Relaxed structures: P4/nmm AcOBr(001) on Fd-3m Si(100)

4 cells of AcOBr(001) on 5 of Si(100), with [010] along [01-3]; the film is strained by +0.0% and +0.0% in the plane and +0.3% along its normal. The learned potential PET-MAD placed the film on the substrate, for up to three pairs of terminations. DFT then relaxed up to 6 Å on each side of the interface, with the rest of the substrate held and the rest of the film rigid, and the same atoms of each slab alone.

The interface (24 Ac, 24 Br, 10 H, 24 O and 85 Si atoms), relaxed in r2SCAN+rVV10:
167
Lattice="3.8403 7.6806 0 -7.6806 3.8403 0 0 0 60.48" pbc="T T F"
H -1.918 1.659 7.45
H -5.758 5.5 7.45
H -1.918 5.5 7.45
H 1.923 5.5 7.45
H -1.918 9.34 7.45
H -5.766 3.691 8.6
H -1.926 3.691 8.6
H -5.766 7.531 8.6
H -1.926 7.531 8.6
H 1.915 7.531 8.6
Si -1.92 2.223 8.823
Si -5.761 6.063 8.823
Si -1.92 6.063 8.823
Si 1.92 6.063 8.823
Si -1.92 9.904 8.823
Si -0.001 1.895 10.115
Si -3.842 5.736 10.115
Si -0.001 5.736 10.115
Si -3.842 9.576 10.115
Si -0.001 9.576 10.115
Si -3.84 3.818 11.471
Si 0 3.818 11.471
Si -3.84 7.658 11.471
Si 0 7.658 11.471
Si -3.84 11.498 11.471
Si -5.761 3.842 12.827
Si -1.921 3.842 12.827
Si 1.92 3.842 12.827
Si -1.921 7.683 12.827
Si 1.92 7.683 12.827
Si -1.92 1.92 14.182
Si -5.76 5.76 14.182
Si -1.92 5.76 14.182
Si 1.92 5.76 14.182
Si -1.92 9.601 14.182
Si -3.84 1.92 15.54
Si 0 1.92 15.54
Si -3.84 5.76 15.54
Si 0 5.76 15.54
Si -3.84 9.601 15.54
Si 0 0 16.897
Si -3.84 3.84 16.897
Si 0 3.84 16.897
Si -3.84 7.681 16.897
Si 0 7.681 16.897
Si -5.76 3.84 18.255
Si -1.92 3.84 18.255
Si 1.92 3.84 18.255
Si -1.92 7.681 18.255
Si 1.92 7.681 18.255
Si -1.92 1.92 19.613
Si -5.76 5.76 19.613
Si -1.92 5.76 19.613
Si 1.92 5.76 19.613
Si -1.92 9.601 19.613
Si -3.84 1.92 20.971
Si 0 1.92 20.971
Si -3.84 5.76 20.971
Si 0 5.76 20.971
Si -3.84 9.601 20.971
Si 0 0 22.328
Si -3.84 3.84 22.328
Si 0 3.84 22.328
Si -3.84 7.681 22.328
Si 0 7.681 22.328
Si -5.76 3.84 23.686
Si -1.92 3.84 23.686
Si 1.92 3.84 23.686
Si -1.92 7.681 23.686
Si 1.92 7.681 23.686
Si -1.92 1.92 25.044
Si -5.76 5.76 25.044
Si -1.92 5.76 25.044
Si 1.92 5.76 25.044
Si -1.92 9.601 25.044
Si 0 1.851 26.395
Si -3.846 1.991 26.394
Si 0.014 5.826 26.365
Si -3.835 9.558 26.408
Si -3.853 5.751 26.457
Si 0.009 3.851 27.6
Si 0.073 7.768 27.72
Si 3.796 7.595 27.814
Si -3.87 7.671 27.833
Si -3.858 3.845 27.874
Si -1.815 3.729 29.067
Si 1.806 3.96 29.113
Si -1.839 7.717 29.066
Si 1.894 7.704 29.214
Si -5.801 3.684 29.263
Si -1.076 5.722 30.011
Si -6.694 5.772 29.961
Si -1.308 1.94 30.523
Si 1.251 5.81 30.525
Si -2.49 9.384 30.551
Br -0.438 9.247 32.334
Br -2.176 5.414 32.387
Br -5.89 6.953 32.6
Br -4.015 11.14 32.805
Ac -1.168 2.401 34.034
Ac 0.765 6.247 34.008
Ac -5.037 4.32 34.146
Ac -3.11 8.203 34.06
O -3.085 3.371 35.282
O -0.214 4.347 35.251
O -4.034 6.254 35.323
O -1.171 7.218 35.256
O 1.665 8.184 35.279
O -5.037 9.126 35.3
O -6.942 5.307 35.381
O -2.132 10.075 35.362
Ac -2.118 5.302 36.536
Ac -5.983 7.224 36.558
Ac 3.6 7.218 36.551
Ac -0.212 9.117 36.56
Br -1.178 2.417 38.038
Br -5.019 4.337 38.038
Br 0.742 6.257 38.038
Br -3.098 8.177 38.038
Br -2.134 5.293 40.063
Br -5.975 7.214 40.063
Br -0.214 9.134 40.063
Br -4.054 11.054 40.063
Ac -1.177 2.414 41.561
Ac -5.018 4.334 41.561
Ac 0.743 6.254 41.561
Ac -3.097 8.174 41.561
O -3.097 3.374 42.813
O -0.217 4.335 42.808
O -6.937 5.295 42.813
O -4.058 6.255 42.808
O -1.177 7.215 42.813
O 1.703 8.175 42.808
O -5.017 9.135 42.813
O -2.137 10.095 42.808
Ac -2.138 5.295 44.058
Ac -5.978 7.216 44.058
Ac -0.218 9.136 44.058
Ac -4.058 11.056 44.058
Br -1.178 2.417 45.557
Br -5.019 4.337 45.557
Br 0.742 6.257 45.557
Br -3.098 8.177 45.557
Br -2.134 5.293 47.581
Br -5.975 7.214 47.581
Br -0.214 9.134 47.581
Br -4.054 11.054 47.581
Ac -1.175 2.417 49.042
Ac -5.015 4.337 49.042
Ac 0.745 6.257 49.042
Ac -3.095 8.177 49.042
O -3.09 3.378 50.29
O -0.211 4.341 50.285
O -6.93 5.298 50.29
O -4.052 6.261 50.285
O -1.17 7.218 50.29
O 1.709 8.182 50.285
O -5.01 9.139 50.29
O -2.131 10.102 50.285
Ac -2.136 5.303 51.513
Ac -5.976 7.223 51.513
Ac -0.216 9.143 51.513
Ac -4.056 11.063 51.513
Br -1.184 2.425 53.077
Br -5.025 4.346 53.077
Br 0.736 6.266 53.077
Br -3.104 8.186 53.077

The strained slab of P4/nmm AcOBr(001) alone (24 Ac, 24 Br and 24 O atoms), relaxed in r2SCAN+rVV10:
72
Lattice="3.8403 7.6806 0 -7.6806 3.8403 0 0 0 33.6" pbc="T T F"
Br 1.692 3.407 6.494
Br -2.148 5.326 6.495
Br 3.613 7.247 6.494
Br -0.228 9.167 6.495
Ac -1.187 2.447 8.057
Ac -5.027 4.367 8.057
Ac 0.733 6.287 8.057
Ac -3.107 8.207 8.057
O 0.734 1.486 9.304
O -3.106 3.406 9.305
O -0.227 4.366 9.304
O 2.654 5.326 9.304
O -4.067 6.286 9.304
O -1.186 7.246 9.305
O 1.693 8.206 9.304
O -2.147 10.126 9.304
Ac 1.693 3.405 10.543
Ac -2.147 5.325 10.543
Ac 3.613 7.246 10.543
Ac -0.227 9.165 10.543
Br -1.186 2.443 12.03
Br -5.026 4.363 12.03
Br 0.734 6.283 12.03
Br -3.106 8.203 12.03
Br 1.698 3.399 14.054
Br -2.142 5.32 14.054
Br 3.618 7.24 14.054
Br -0.222 9.16 14.054
Ac -1.185 2.44 15.553
Ac -5.025 4.36 15.553
Ac 0.735 6.28 15.553
Ac -3.105 8.2 15.553
O 0.736 1.48 16.805
O -3.105 3.401 16.805
O -0.225 4.361 16.8
O 2.656 5.321 16.805
O -4.065 6.281 16.8
O -1.185 7.241 16.805
O 1.695 8.201 16.8
O -2.145 10.121 16.8
Ac 1.695 3.401 18.049
Ac -2.145 5.321 18.049
Ac 3.615 7.242 18.049
Ac -0.225 9.162 18.049
Br -1.186 2.443 19.548
Br -5.026 4.363 19.548
Br 0.734 6.283 19.548
Br -3.106 8.203 19.548
Br 1.698 3.399 21.573
Br -2.142 5.32 21.573
Br 3.618 7.24 21.573
Br -0.222 9.16 21.573
Ac -1.182 2.443 23.034
Ac -5.022 4.363 23.034
Ac 0.738 6.283 23.034
Ac -3.102 8.203 23.034
O 0.743 1.484 24.282
O -3.098 3.404 24.282
O -0.219 4.367 24.276
O 2.663 5.324 24.282
O -4.059 6.288 24.276
O -1.177 7.245 24.282
O 1.701 8.208 24.276
O -2.139 10.128 24.276
Ac 1.697 3.409 25.505
Ac -2.144 5.329 25.505
Ac 3.617 7.249 25.505
Ac -0.224 9.169 25.505
Br -1.192 2.451 27.068
Br -5.032 4.372 27.068
Br 0.728 6.292 27.068
Br -3.112 8.212 27.068
